Relaxed structures: Ba3Ca on amorphous ZrO2

The learned potential PET-MAD made the oxide and the electrode by melting and quenching. DFT then relaxed the atoms toward forces of 0.1 eV/Å.

A periodic stack of oxide and electrode (Ba16Ca5O84Zr42), relaxed in r2SCAN:
147
Lattice="10.5 0 0 0 10.5 0 0 0 25.8466" pbc="T T T"
Zr 3.228 3.019 0.03
O 2.515 7.626 0.094
Zr 6.404 1.542 0.323
Zr 3.198 9.936 0.306
Zr 0.81 6.098 0.41
O 8.225 8.773 0.544
Zr 9.851 2.498 0.569
O 5.11 3.053 1.021
O 7.751 3.181 1.013
Zr 6.423 4.672 1.299
O 4.96 6.387 1.326
O 4.772 9.009 1.26
O 2.996 1.071 1.532
O 10.496 0.706 1.561
O 0.273 4.326 1.56
Zr 6.596 8.08 1.598
O 10.214 7.085 1.937
O 2.965 3.591 2.046
O 7.593 6.264 1.965
O 2.161 9.159 2.166
O 6.008 1.09 2.308
O 2.102 6.21 2.318
Zr 3.631 7.549 2.425
Zr 1.557 0.65 2.941
Zr 4.468 2.633 3.056
Zr 1.511 4.325 3.216
O 5.843 4.165 3.316
O 7.279 9.098 3.286
Zr 8.962 5.932 3.501
O 5.323 7.558 3.51
Zr 0.803 7.809 3.459
O 0.714 2.406 3.72
Zr 6.938 0.454 3.972
O 3.317 1.151 4.136
O 8.786 3.988 4.073
O 0.622 9.804 4.173
O 0.443 5.78 4.257
O 2.713 7.716 4.385
O 8.784 0.826 4.535
O 3.177 3.913 4.544
O 9.48 7.749 4.465
O 5.784 2.105 4.832
O 7.416 6.039 5.038
Zr 6.485 7.919 5.087
Zr 9.786 2.552 5.285
Zr 6.66 4.047 5.325
O 5.809 10.01 5.382
Zr 9.758 9.627 5.733
Zr 4.282 0.856 5.881
O 0.746 3.713 6.235
Zr 2.873 7.941 6.338
O 8.001 8.825 6.351
O 8.178 3.221 6.464
Zr 2.727 4.032 6.459
O 5.075 7.663 6.526
O 0.803 8.492 6.638
O 5.266 4.343 6.727
O 3.284 9.882 6.684
O 10.082 0.94 6.752
O 2.694 6.004 7.002
Ba 10.062 6.119 6.954
O 3.401 2.21 7.145
Ca 6.456 9.345 7.923
Ca 4.837 6.099 8.181
Ba 1.558 0.186 8.371
Ca 8.67 2.102 8.369
Ca 5.026 2.774 8.701
Ba 7.857 6.018 11.078
Ba 1.454 3.007 11.199
Ba 4.673 10.112 11.303
Ba 1.895 6.941 11.388
Ba 8.655 0.011 12.014
Ba 5.103 3.468 13.302
Ba 5.701 7.728 14.243
Ba 9.62 4.007 14.359
Ba 2.013 10.438 14.672
Ba 6.515 1.026 17.095
Ba 2.464 5.574 17.613
Ba 6.784 5.077 17.985
Ba 9.154 8.341 18.05
Ca 4.341 8.859 18.066
Ba 0.196 1.688 18.466
O 6.561 8.914 18.465
O 6.168 2.792 19.052
O 0.639 6.846 19.121
O 4.456 4.947 19.156
O 7.953 0.756 19.278
O 1.122 3.983 19.307
O 8.864 3.563 19.405
O 4.821 0.144 19.453
O 8.327 6.348 19.472
O 3.467 7.436 19.552
O 2.682 1.903 19.776
Zr 10.092 5.178 19.919
Zr 4.436 3.08 20.073
Zr 6.62 9.831 20.204
Zr 7.627 2.459 20.468
Zr 1.669 7.905 20.51
O 8.484 8.79 20.57
Zr 3.324 0.277 20.872
Zr 4.455 6.214 20.933
Zr 1.524 3.143 21.189
O 6.374 5.345 21.167
O 3.358 4.379 21.346
Zr 7.806 6.889 21.398
O 5.927 7.987 21.373
O 0.201 1.393 21.481
Zr 9.751 10.05 21.605
O 5.724 2.761 21.735
O 9.693 6.151 21.702
O 7.829 0.685 21.772
O 2.697 7.008 22.031
O 5.063 10.316 22.017
O 0.716 8.779 22.196
O 8.19 3.34 22.353
O 2.715 1.042 22.731
Zr 9.949 4.672 23.146
O 4.778 5.947 23.129
O 1.238 3.47 23.234
Zr 6.299 4.455 23.225
O 7.965 8.323 23.151
Zr 4.759 1.537 23.25
Zr 2.725 5.094 23.268
O 7.852 5.769 23.358
Zr 5.929 8.909 23.4
Zr 8.124 1.565 23.597
O 9.695 0.109 23.689
Zr 0.876 1.45 23.875
O 4.003 3.376 23.887
O 0.981 6.071 23.934
Zr 1.831 8.002 23.87
O 6.452 0.199 24.196
O 4.002 8.67 24.221
O 6.499 2.638 24.336
O 9.601 2.807 24.382
Zr 8.441 7.236 24.86
O 1.535 10.119 24.956
Zr 4.382 6.66 25.142
O 10.385 8.046 25.07
O 5.985 5.079 25.222
O 6.316 7.714 25.16
O 4.313 1.062 25.289
O 9.485 5.555 25.377
O 2.819 5.03 25.512
O 1.353 2.475 25.668
O 8.345 0.969 25.801
Zr 9.932 9.999 25.782

A periodic stack of oxide and electrode (Ba16Ca5O84Zr42), relaxed in r2SCAN:
147
Lattice="10.5 0 0 0 10.5 0 0 0 25.5282" pbc="T T T"
Zr 7.51 5.309 0.05
O 3.447 1.05 0.413
Zr 2.563 2.982 0.386
Zr 9.986 3.054 0.677
Zr 9.87 8.637 0.926
O 1.089 4.407 1.072
O 3.74 6.358 1.143
O 0.957 6.996 1.164
O 6.463 1.036 1.413
O 9.116 4.913 1.531
O 0.928 1.898 1.574
Zr 2.825 8.204 1.659
O 1.188 9.435 1.807
O 6.475 4.814 1.869
O 8.561 2.458 2.001
O 3.957 3.185 1.97
O 9.32 10.296 2.114
O 4.486 9.472 2.205
Zr 4.485 1.073 2.285
Zr 4.52 5.14 2.523
O 9.222 7.443 2.497
Zr 0.355 5.689 2.644
Zr 0.64 0.501 2.989
Zr 7.747 0.804 3.115
Zr 8.041 4.13 3.145
O 2.775 0.747 3.375
O 2.303 5.278 3.611
O 7.162 9.302 3.578
O 5.318 6.71 3.651
O 3.01 8.032 3.729
O 9.943 4.253 3.872
O 5.531 0.887 4.05
Zr 5.129 8.769 4.09
O 9.49 1.067 4.282
O 7.368 2.61 4.265
Zr 8.355 7.783 4.297
O 4.786 4.199 4.512
O 0.065 6.775 4.572
O 7.894 5.739 4.69
O 1.02 10.179 5.021
O 1.567 2.394 5.062
Zr 2.144 6.85 5.119
Zr 2.809 3.952 5.342
Zr 2.895 0.595 5.428
Zr 5.783 5.897 5.62
O 6.445 7.867 5.624
Zr 5.89 2.556 5.67
O 4.173 9.554 5.738
Zr 9.745 5.177 5.859
O 9.134 8.697 5.859
Zr 10.369 1.688 5.978
O 3.844 6.168 6.134
O 3.893 2.252 6.202
O 1.275 5.057 6.198
O 9.398 3.303 6.536
O 6.41 4.278 6.655
Zr 0.375 9.179 6.753
O 1.631 7.668 6.978
O 6.431 1.622 7.288
Ba 7.293 9.799 7.338
O 9.759 0.457 7.454
O 9.476 5.861 7.69
Ba 3.882 8.271 8.058
Ca 1.185 5.726 8.403
Ba 7.966 3.308 8.638
Ba 4.073 2.365 8.905
Ca 0.405 0.483 9.446
Ba 8.455 7.015 9.682
Ba 5.088 8.087 11.754
Ba 0.699 3.699 12.057
Ba 0.759 8.078 12.265
Ba 8.089 0.537 12.982
Ba 3.662 1.052 13.193
Ba 7.65 4.959 13.663
Ba 3.74 5.24 14.02
Ca 6.3 8.255 15.779
Ba 2.679 8.99 16.177
Ba 5.917 1.191 17.069
Ba 9.843 6.231 17.208
Ca 2.485 3.019 17.297
Ba 9.592 0.779 17.539
O 5.383 8.954 17.888
O 1.185 4.559 18.339
Ca 5.854 5.305 18.353
O 2.409 7.78 18.513
O 9.308 8.677 18.461
O 3.841 4.314 18.752
O 6.323 3.099 18.925
Zr 7.34 8.745 19.008
O 9.292 2.945 19.126
Zr 2.524 5.845 19.35
Zr 0.663 8.753 19.374
Zr 4.068 8.871 19.486
O 2.17 2.247 19.557
O 0.321 6.681 19.701
O 7.522 6.763 19.814
O 7.787 0.029 19.939
Zr 4.429 2.639 19.874
O 4.422 6.705 19.941
O 0.195 0.322 19.961
Zr 0.545 3.504 19.99
Zr 7.714 3.138 20.451
O 5.821 8.775 20.649
O 2.263 9.296 20.662
O 1.932 4.909 20.996
Zr 2.147 0.849 21.203
Zr 9.278 6.521 21.186
O 6.034 2.026 21.288
O 9.415 4.438 21.298
O 6.488 4.571 21.329
O 9.917 8.565 21.252
Zr 9.256 0.054 21.447
Zr 5.857 6.65 21.54
Zr 5.773 0.051 21.795
O 0.943 2.582 21.846
O 3.594 2.683 21.812
O 8.674 1.971 21.889
O 7.726 6.946 22.498
O 0.655 0.026 22.569
O 3.789 0.031 22.588
O 7.598 9.914 22.715
O 4.573 5.392 22.787
O 0.094 6.596 22.756
Zr 1.076 8.487 22.756
Zr 2.298 4.035 22.891
O 2.817 7.659 22.873
Zr 5.42 3.385 23
O 5.394 7.968 23.059
Zr 9.899 3.104 23.167
O 5.789 1.314 23.796
Zr 7.271 8.191 24.141
O 6.787 3.913 24.342
O 2.277 5.553 24.349
Zr 3.997 6.803 24.276
O 3.807 3.364 24.365
O 1.095 2.848 24.462
Zr 4.203 10.336 24.534
O 9.422 4.537 24.621
O 0.469 8.341 24.639
O 9.004 1.918 24.741
Zr 0.334 6.082 24.736
O 5.982 9.611 25.014
Zr 7.336 0.763 25.084
O 6.114 6.652 25.086
O 8.739 7.005 25.248
O 8.47 9.585 25.234
O 3.393 8.628 25.267

A periodic stack of oxide and electrode (Ba16Ca5O84Zr42), relaxed in r2SCAN:
147
Lattice="10.5 0 0 0 10.5 0 0 0 26.1791" pbc="T T T"
Zr 4.256 0.38 0.122
O 2.696 1.998 0.19
Zr 3.912 3.908 0.285
Zr 7.489 9.304 0.312
O 9.097 3.4 0.392
Zr 7.413 2.08 0.465
O 5.262 2.3 0.547
O 5.566 5.111 0.726
O 1.524 7.876 0.655
O 2.595 5.328 0.949
O 0.853 0.464 0.991
O 9.642 8.817 1.227
O 8.526 0.566 1.283
O 5.937 0.16 1.551
O 3.305 9.832 1.605
O 0.115 5.518 1.775
O 7.973 5.64 1.802
O 0.668 2.815 1.996
O 4.459 7.625 2.001
O 7.134 3.046 2.213
O 6.995 8.184 2.155
Zr 5.981 6.344 2.283
Zr 2.421 1.261 2.355
O 3.43 3.291 2.389
Zr 2.38 8.083 2.486
Zr 10.029 0.153 2.565
Zr 9.275 7.16 2.58
Zr 9.144 3.94 2.651
Zr 1.77 4.619 2.729
Zr 5.282 2.111 2.779
Zr 5.25 9.322 2.965
O 1.461 9.931 3.392
O 2.733 6.159 3.624
O 4.138 0.59 3.691
O 0.548 7.5 3.651
O 9.264 9.326 3.919
O 9.477 1.443 4.125
O 6.713 1.3 4.185
O 3.689 8.65 4.193
O 0.294 4.117 4.263
O 5.532 6.441 4.283
O 8.363 6.905 4.381
O 7.97 4.066 4.473
O 2.182 1.954 4.559
O 4.973 3.176 4.574
O 6.379 9.238 4.715
Zr 2.726 10.288 5.147
Zr 7.97 10.463 5.118
Zr 9.33 5.289 5.436
Zr 3.61 6.816 5.43
Zr 0.104 8.449 5.43
Zr 0.317 2.3 5.51
Zr 6.795 2.821 5.52
Zr 6.862 7.388 5.686
O 0.677 0.059 6.008
O 2.118 8.325 5.997
Zr 3.588 2.898 6.125
O 3.283 4.993 6.391
O 8.438 8.838 6.423
O 10.398 6.748 6.528
O 3.686 0.765 6.65
O 7.668 1.298 6.598
O 9.753 3.635 6.621
O 5.074 7.323 6.722
O 7.657 5.945 6.872
O 1.713 2.664 7.036
O 5.446 3.026 7.106
Ba 1.135 4.833 8.185
Ba 5.761 0.695 8.353
Ba 5.484 5.278 8.393
Ba 1.652 0.507 8.54
Ba 8.894 7.645 8.721
Ca 3.357 7.649 11.13
Ba 7.799 2.387 12.247
Ba 3.316 2.977 12.227
Ca 0.342 9.938 12.253
Ba 0.105 6.123 13.253
Ca 6.315 5.962 13.968
Ba 4.095 9.656 14.519
Ca 8.168 9.317 15.125
Ba 0.102 2.048 15.205
Ba 3.038 5.351 16.667
Ba 5.842 2.266 16.973
Ba 8.984 5.297 17.337
Ba 1.434 8.661 17.749
Ca 6.107 7.802 18.244
Ba 2.064 2.18 18.717
O 1.531 6.303 19.149
O 3.621 4.572 19.246
O 4.02 8.069 19.232
O 6.782 3.659 19.44
O 7.894 6.779 19.399
O 4.796 1.671 19.509
Zr 4.386 10.147 19.831
O 2.299 10.289 19.768
O 6.487 9.366 20.021
Ba 7.761 1.308 20.13
O 10.134 8.324 20.111
Zr 3.35 6.459 20.221
O 9.656 4.514 20.334
O 0.131 1.555 20.463
Zr 4.933 3.686 20.482
Zr 7.601 5.188 20.623
Zr 0.286 6.371 20.775
Zr 0.491 10.042 20.785
Zr 7.974 8.276 20.943
O 1.967 7.404 21.54
Zr 0.018 3.117 21.73
O 4.293 10.419 21.79
O 3.955 5.32 21.905
O 9.053 10.012 21.866
O 1.145 4.877 21.985
O 9.139 6.722 22.038
O 6.361 4.145 22.101
O 4.052 2.68 22.213
O 1.528 9.924 22.486
O 6.726 0.982 22.664
O 8.984 2.44 22.689
Zr 5.801 6.298 22.694
O 1.578 2.462 22.931
O 4.493 7.865 22.936
O 7.085 8.24 22.871
Zr 2.924 0.823 23.094
Zr 2.683 4.303 23.268
Zr 2.513 8.225 23.427
Zr 5.812 2.66 23.506
Zr 5.504 9.685 23.471
Zr 8.638 0.606 23.6
O 7.264 5.819 24.006
Zr 8.825 7.331 24.065
O 4.588 1.044 24.285
O 2.551 6.208 24.269
O 0.516 7.783 24.395
O 4.351 3.941 24.489
O 8.991 9.3 24.784
O 10.287 1.029 24.855
O 2.353 10.002 24.947
O 7.045 3.355 24.985
O 1.447 4.02 25.133
O 7.27 0.605 25.162
O 9.637 5.749 25.188
O 5.506 9.276 25.492
Zr 0.473 9.491 25.709
Zr 1.115 6.092 25.757
Zr 7.766 5.129 25.866
O 7.692 7.375 25.875
Zr 0.589 2.425 26.105

A periodic stack of oxide and electrode (Ba16Ca5O84Zr42), relaxed in r2SCAN:
147
Lattice="10.5 0 0 0 10.5 0 0 0 24.8856" pbc="T T T"
Zr 0.063 7.067 0.014
Zr 6.796 1.498 0.228
O 8.546 2.777 0.239
O 6.01 3.516 0.244
Zr 7.746 4.902 0.189
Zr 3.917 9.838 0.372
Zr 4.484 4.939 0.564
O 7.868 10.067 0.68
O 10.395 1.035 1.136
O 8.358 6.952 1.114
O 2.619 0.746 1.29
O 0.484 3.564 1.3
O 2.98 6.07 1.282
O 5.576 8.697 1.409
O 5.141 0.885 1.455
O 3.378 3.524 1.549
O 10.405 8.825 1.481
O 0.326 6.267 1.919
O 2.911 8.857 1.989
O 7.991 4.303 2.171
O 5.42 5.777 2.196
Zr 9.274 2.554 2.308
Zr 1.756 4.778 2.33
O 7.521 1.457 2.409
Zr 1.131 10.306 2.457
Zr 3.752 1.862 2.735
Zr 6.606 10.079 2.694
Zr 4.06 7.426 2.791
Zr 9.593 7.5 3.04
Zr 6.549 4.773 3.559
O 8.254 9.175 3.557
O 10.146 1.052 3.663
O 10.196 3.727 3.818
O 2.73 6.104 3.829
O 2.331 0.907 3.911
O 5.095 3.268 3.853
O 5.259 0.604 4.012
O 2.402 3.513 3.97
O 7.992 6.354 3.993
O 5.642 8.485 3.966
O 0.438 8.911 4.128
O 0.009 6.436 4.654
Zr 0.893 2.384 4.891
O 7.567 3.662 5.013
O 5.516 5.866 5.042
Zr 1.852 7.487 5.212
Zr 9.34 10.193 5.176
Zr 3.696 4.575 5.302
Zr 9.243 4.961 5.346
Zr 4.429 9.537 5.314
Zr 6.067 2.087 5.47
Zr 6.946 7.407 5.527
O 7.814 0.931 5.8
O 0.188 0.842 6.254
O 8.395 8.739 6.304
O 2.698 9.037 6.318
O 10.336 3.635 6.412
O 2.801 6.024 6.442
O 4.94 3.492 6.484
O 4.876 0.674 6.568
O 5.501 8.418 6.62
O 8.002 6.024 6.686
Ca 9.176 2.044 7.507
Ba 2.517 0.891 7.672
Ba 6.65 10.238 8.174
Ba 6.31 4.538 8.326
Ba 1.369 4.577 8.288
Ba 3.577 7.641 8.416
Ba 9.239 7.601 8.514
Ba 0.445 0.675 11.633
Ba 8.947 4.331 11.824
Ba 3.311 3.676 11.971
Ca 6.51 1.214 12.18
Ba 5.381 7.735 12.367
Ba 1.211 7.304 12.491
Ca 8.454 9.11 14.303
Ca 6.09 4.566 14.513
Ba 1.733 9.984 16.044
Ba 9.333 2.122 16.079
Ba 2.401 5.286 16.227
Ba 9.023 6.043 16.423
Ba 5.254 1.28 16.542
Ca 5.468 8.139 16.782
O 7.547 1.478 18.023
O 0.453 2.374 18.172
O 5.2 3.167 18.412
O 7.435 5.396 18.41
O 0.639 9.595 18.365
O 2.849 0.909 18.485
O 4.996 6.842 18.507
O 5.425 9.905 18.54
O 0.149 6.106 18.562
Zr 7.268 3.39 18.791
O 2.559 4.569 18.816
Zr 7.489 10.103 18.923
Zr 0.331 4.149 19.26
Zr 0.749 0.842 19.436
Zr 3.552 2.715 19.419
O 2.514 7.827 19.425
Zr 0.397 7.897 19.439
Zr 6.99 6.882 19.541
Zr 3.664 9.763 19.537
O 8.692 8.468 19.666
Zr 3.735 6.097 19.793
O 9.328 0.682 20.043
O 8.976 3.677 20.187
O 1.624 2.413 20.581
O 4.183 1.074 20.711
O 6.661 2.776 20.738
O 5.55 6.164 20.914
O 3.892 4.063 21.01
O 1.92 10.226 20.971
O 7.014 10.252 20.955
O 0.594 5.058 21.222
O 8.298 6.567 21.258
O 4.42 8.934 21.327
O 0.245 8.183 21.45
Zr 8.36 1.679 21.562
O 3.083 6.744 21.715
Zr 8.617 8.679 21.797
Zr 9.108 4.899 22.013
Zr 5.345 0.117 22.26
Zr 2.422 1.501 22.377
Zr 5.579 3.492 22.364
Zr 2.231 8.616 22.433
Zr 2.216 4.957 22.493
O 9.581 2.882 22.596
O 8.957 10.467 22.708
Zr 5.058 7.007 22.758
O 6.702 8.291 22.795
O 7.269 4.5 22.948
O 6.834 1.703 23.005
O 4.347 2.051 23.031
O 3.273 10.315 23.247
O 1.845 3.238 23.441
O 4.286 5.026 23.37
O 0.856 0.856 23.509
O 1.469 6.157 23.799
O 9.062 8.156 23.84
O 3.846 8.047 23.953
O 9.477 5.342 24.053
O 1.104 8.771 24.086
O 5.709 10.268 24.208
Zr 0.079 2.531 24.396
Zr 9.958 10.074 24.532
O 6.144 6.353 24.56
Zr 7.145 8.232 24.871

A periodic stack of oxide and electrode (Ba16Ca5O84Zr42), relaxed in r2SCAN:
147
Lattice="10.5 0 0 0 10.5 0 0 0 25.8881" pbc="T T T"
Zr 2.205 2.191 0.049
Zr 2.069 7.879 0.054
O 0.498 8.961 0.281
Zr 9.85 0.095 0.356
Zr 7.584 2.708 0.535
O 3.471 3.844 0.498
Zr 9.947 5.398 0.629
O 6.066 9.374 1.019
O 3.531 1.031 1.086
O 0.927 3.615 1.051
O 1.175 6.287 1.067
O 3.87 6.299 1.163
O 6.513 6.773 1.181
O 3.3 8.895 1.231
O 0.922 1.046 1.436
O 6.147 1.459 1.544
O 6.111 4.076 1.588
O 8.791 4.088 1.699
O 8.744 1.429 1.895
Zr 2.466 4.883 2.032
O 8.931 9.391 1.954
O 9.189 6.566 2.194
Zr 4.923 7.854 2.176
Zr 7.25 10.392 2.463
Zr 10.428 2.461 2.728
Zr 7.402 5.603 2.711
Zr 2.628 10.496 2.672
Zr 5.585 2.768 3.289
O 3.784 3.857 3.261
Zr 9.737 8.122 3.428
O 0.772 4.239 3.45
O 1.051 9.242 3.465
O 6.372 8.886 3.599
O 3.808 8.967 3.575
O 4.167 1.123 3.682
O 5.458 6.408 3.671
O 1.575 1.581 3.779
O 2.647 6.215 3.77
O 7.088 4.038 4.033
O 6.683 1.025 4.162
O 8.017 6.668 4.448
O 9.636 1.616 4.566
O 0.34 7.133 4.872
O 9.21 9.451 4.88
Zr 4.203 5.199 4.976
Zr 2.434 8.061 5
Zr 4.976 10.129 5.023
Zr 0.635 0.168 5.181
Zr 1.004 5.237 5.182
Zr 3.06 2.1 5.265
O 4.91 3.205 5.313
Zr 6.465 7.571 5.52
Zr 8.102 0.768 5.775
O 2.479 4.007 5.881
Zr 7.904 4.773 5.88
O 4.354 8.277 5.907
O 5.833 5.641 6.197
O 6.697 9.625 6.152
O 9.894 4.808 6.327
O 1.284 9.07 6.386
O 4.328 0.907 6.484
O 1.553 1.38 6.525
O 7.823 2.671 6.497
Ca 9.79 8.107 6.809
O 9.271 0.21 7.328
Ba 10.262 2.709 7.812
Ba 5.552 3.006 7.787
Ba 2.81 10.103 8.211
Ca 8.343 10.224 9.35
Ba 7.552 6.043 9.622
Ba 2.419 5.546 9.657
Ca 0.137 2.095 11.713
Ba 0.09 7.978 12.225
Ba 4.478 2.205 12.286
Ba 4.503 7.82 12.918
Ba 7.836 4.681 13.769
Ba 7.938 0.057 14.085
Ca 1.461 4.429 14.292
Ca 1.467 0.518 14.905
Ba 1.843 7.203 17.09
Ba 4.755 0.017 17.262
Ba 9.16 2.913 17.279
Ba 4.673 3.94 17.276
Ba 8.537 6.966 17.561
O 2.67 0.111 19.026
Ba 10.249 10.348 19.009
O 3.274 7.425 19.203
O 4.598 2.003 19.386
O 2.514 4.269 19.4
O 0.01 6.865 19.355
O 0.396 2.421 19.497
O 8.192 1.317 19.626
O 5.244 4.964 19.602
Zr 2.554 2.059 19.679
O 8.937 4.453 19.676
Zr 0.55 4.854 19.911
O 7.25 7.026 19.889
O 5.447 9.747 19.88
Zr 3.442 9.125 20.263
Zr 7.059 5.07 20.356
Zr 6.259 1.212 20.47
Zr 3.628 5.8 20.471
Zr 9.238 2.655 20.913
O 1.425 9.318 20.927
O 7.11 3.062 21.05
O 8.876 8.877 20.985
O 1.699 6.355 21.24
Zr 0.092 7.798 21.214
Zr 6.723 8.465 21.177
O 4.714 7.409 21.553
O 2.357 1.557 21.688
O 0.415 3.8 21.811
O 7.015 10.452 21.949
O 3.194 4.6 22.111
O 5.228 2.041 22.184
O 3.628 9.61 22.216
O 9.747 1.105 22.316
O 6.857 5.301 22.36
O 9.979 6.277 22.437
O 8.645 3.509 22.944
Zr 3.538 2.775 22.965
Zr 8.737 9.817 22.971
Zr 1.771 10.262 22.96
Zr 1.383 5.298 23.062
O 0.138 9.027 23.094
Zr 6.597 3.223 23.237
O 7.547 7.903 23.176
Zr 4.181 7.998 23.514
Zr 8.442 5.738 23.627
Zr 10.354 2.631 23.741
O 1.826 3.375 24.104
O 4.872 3.975 24.077
O 2.556 6.634 24.174
O 2.671 9.142 24.41
O 3.602 1.377 24.48
O 10.254 4.824 24.534
O 5.428 9.365 24.451
O 0.922 0.936 24.579
O 5.449 6.792 24.681
O 6.46 1.788 24.835
O 7.255 4.376 25.038
O 8.315 9.767 25.013
O 9.238 2.076 25.357
O 8.665 6.742 25.383
Zr 7.01 8.092 25.351
Zr 5.093 0.506 25.645
Zr 5.146 5.054 25.839

A periodic stack of oxide and electrode (Ba16Ca5O84Zr42), relaxed in r2SCAN:
147
Lattice="10.5 0 0 0 10.5 0 0 0 25.5395" pbc="T T T"
O 10.298 8.369 0.346
Zr 3.88 10.404 0.278
Zr 7.873 1.968 0.4
O 0.171 5.477 0.39
Zr 3.559 3.329 0.483
O 5.529 6.471 0.574
O 7.318 9.692 0.894
O 1.692 2.728 1.174
O 4.696 8.771 1.16
O 7.101 3.838 1.335
O 2.175 10.299 1.423
O 9.623 2.807 1.46
O 4.607 1.487 1.555
Zr 0.059 6.891 1.805
O 2.137 7.184 1.899
O 10.261 0.154 2.028
O 3.766 4.701 1.958
Zr 4.14 6.956 2.118
O 7.593 1.529 2.438
Zr 8.412 9.828 2.581
O 9.237 5.374 2.739
O 8.757 7.877 2.71
Zr 0.716 1.926 2.782
Zr 8.222 3.627 3.03
Zr 1.732 9.009 3.191
Zr 5.583 1.206 3.316
O 5.314 5.99 3.582
O 6.619 10.015 3.743
O 2.371 2.961 3.769
O 3.926 8.22 3.812
O 0.441 7.269 3.945
O 5.942 3.131 4.003
Zr 3.971 4.225 4.014
O 9.909 2.905 4.078
O 1.275 0.565 4.314
Zr 8.875 6.551 4.38
O 4.118 0.789 4.619
O 9.104 9.97 4.599
O 8.029 4.582 4.892
O 3.03 5.652 5
Zr 5.213 7.09 5.286
O 7.384 7.561 5.368
Zr 3.416 9.564 5.462
Zr 2.17 2.095 5.688
Zr 1.518 7.026 5.724
Zr 7.283 9.89 5.744
Zr 0.13 10.171 5.949
O 4.116 3.139 5.982
Zr 9.911 3.711 6.042
O 10.043 5.938 6.017
Zr 6.49 3.524 6.13
O 6.793 1.357 6.174
O 5.436 9.104 6.25
O 5.571 5.437 6.391
O 10.467 1.695 6.473
O 1.422 3.837 6.506
O 3.393 7.63 6.553
O 2.283 0.233 6.786
O 0.576 8.374 6.983
O 8.768 9.709 7.139
O 8.298 3.582 7.266
Ca 3.45 4.849 7.256
Ca 9.123 7.469 7.665
Ba 4.68 1.214 7.965
Ba 8.61 1.328 8.543
Ba 5.116 7.988 8.822
Ba 1.569 9.409 9.243
Ba 7.326 4.552 10.159
Ba 1.248 5.253 10.852
Ba 8.235 8.824 12.02
Ba 4.745 1.285 12.595
Ba 0.226 1.985 13.004
Ba 4.717 6.349 13.089
Ca 1.504 8.818 13.723
Ca 8.785 5.467 14.32
Ba 4.788 3.422 16.273
Ca 1.959 5.933 16.285
Ba 5.025 9.449 16.595
Ba 8.372 1.873 16.76
Ba 9.683 8.419 17.328
Ba 1.474 1.593 17.482
O 7.283 9.088 17.87
Ba 6.072 6.31 18.256
O 1.196 6.78 18.254
O 10.091 3.189 18.426
O 9.98 0.447 18.841
O 4.952 3.815 18.773
O 9.042 6.376 18.963
Zr 0.141 5.026 19.123
O 7.4 1.527 19.247
O 2.096 9.61 19.238
O 5.162 10.212 19.301
O 2.988 1.987 19.564
Zr 7.151 9.986 19.617
Zr 2.444 7.358 19.695
Zr 3.265 3.957 20.017
Zr 9.224 2.34 20.096
Zr 6.423 3.237 20.09
O 4.13 6.183 20.07
Zr 3.517 0.196 20.309
O 8.972 8.901 20.311
Zr 0.252 9.994 20.465
O 6.933 5.346 20.621
O 1.665 5.428 20.573
Zr 8.275 7.004 20.692
O 6.463 7.991 20.715
O 9.678 4.232 20.805
O 1.056 8.102 21.067
O 3.792 8.851 21.532
O 9.673 0.879 21.592
O 4.827 3.951 21.615
O 7.001 10.489 21.723
O 1.845 0.116 21.764
O 7.576 2.714 21.859
O 2.289 3.247 21.92
Zr 5.258 5.993 21.872
O 4.425 1.085 22.085
Zr 5.613 9.2 22.423
O 8.92 6.415 22.482
Zr 8.618 4.328 22.657
O 3.252 6.558 22.697
Zr 1.813 5.112 22.805
Zr 2.076 8.424 22.829
Zr 2.393 1.609 23.067
Zr 5.606 2.553 23.13
Zr 8.518 0.255 23.177
O 6.673 4.82 23.257
O 5.75 7.363 23.313
O 0.03 4.235 23.357
O 0.89 6.927 23.542
O 10.354 9.443 23.472
O 7.804 8.932 23.705
Zr 9.508 7.638 24.109
O 6.943 1.407 24.185
O 5.202 9.696 24.339
O 0.946 1.612 24.409
O 2.382 9.735 24.425
O 3.812 1.666 24.564
O 2.362 4.144 24.58
O 8.523 3.62 24.709
O 5.237 3.698 24.892
O 9.216 0.732 25.104
O 7.973 6.782 25.235
Zr 6.78 5.076 25.323
Zr 0.252 3.624 25.352
Zr 6.372 8.284 25.358
Zr 0.557 10.288 25.505
